Relaxed point defects in NbPt6Cd (P4/mmm)

Each is one defect in a periodic cell, named by the atoms that it adds and removes. Nearby atoms may have rearranged, and its site needn't be the most stable one. Unless it was free, the lattice is the bulk crystal's, which may come from another functional.

One Nb vacancy (Cd8Nb7Pt48), relaxed in r2SCAN:
63
Lattice="0 -7.997 7.9151 -7.997 0 7.9151 -15.9939 -15.9939 15.8302" pbc="T T T"
Cd -3.998 -3.998 3.958
Cd 0 -3.998 3.958
Cd -3.998 0 3.958
Pt -3.993 -6 6.013
Pt -6 -3.993 6.013
Nb -7.997 -7.997 7.915
Nb -3.957 -7.997 7.915
Pt -5.995 -5.995 7.915
Pt -1.989 -6.008 7.915
Nb -7.997 -3.957 7.915
Nb -3.998 -3.998 7.915
Pt -6.008 -1.989 7.915
Pt -5.997 -7.997 9.813
Pt -1.991 -7.997 9.801
Pt -7.997 -5.997 9.813
Pt -3.993 -6 9.817
Pt -6 -3.993 9.817
Pt -7.997 -1.991 9.801
Cd -11.995 -11.995 11.873
Cd -7.997 -11.995 11.873
Pt -9.989 -9.989 11.878
Pt -6.005 -9.989 11.878
Cd -11.995 -7.997 11.873
Cd -7.997 -7.997 11.891
Pt -9.989 -6.005 11.878
Pt -6.005 -6.005 11.878
Pt -12.001 -13.997 13.928
Pt -7.997 -13.994 13.932
Pt -13.997 -12.001 13.928
Pt -9.994 -11.99 13.928
Pt -11.99 -9.994 13.928
Pt -7.997 -9.988 13.944
Pt -13.994 -7.997 13.932
Pt -9.988 -7.997 13.944
Nb -12.037 -15.994 15.83
Pt -14.005 -14.005 15.83
Pt -9.999 -13.992 15.83
Nb -15.994 -12.037 15.83
Nb -11.995 -11.995 15.83
Pt -13.992 -9.999 15.83
Pt -9.986 -9.986 15.83
Pt -14.003 -15.994 17.716
Pt -9.997 -15.994 17.728
Pt -15.994 -14.003 17.716
Pt -12.001 -13.997 17.733
Pt -13.997 -12.001 17.733
Pt -9.994 -11.99 17.733
Pt -15.994 -9.997 17.728
Pt -11.99 -9.994 17.733
Pt -17.986 -17.986 19.782
Pt -14.002 -17.986 19.782
Cd -15.994 -15.994 19.769
Pt -17.986 -14.002 19.782
Pt -14.002 -14.002 19.782
Pt -17.991 -19.997 21.843
Pt -19.997 -17.991 21.843
Pt -15.994 -17.994 21.847
Pt -17.994 -15.994 21.847
Pt -15.994 -22 21.859
Pt -22 -15.994 21.859
Pt -17.996 -17.996 23.745
Pt -17.991 -19.997 25.648
Pt -19.997 -17.991 25.648
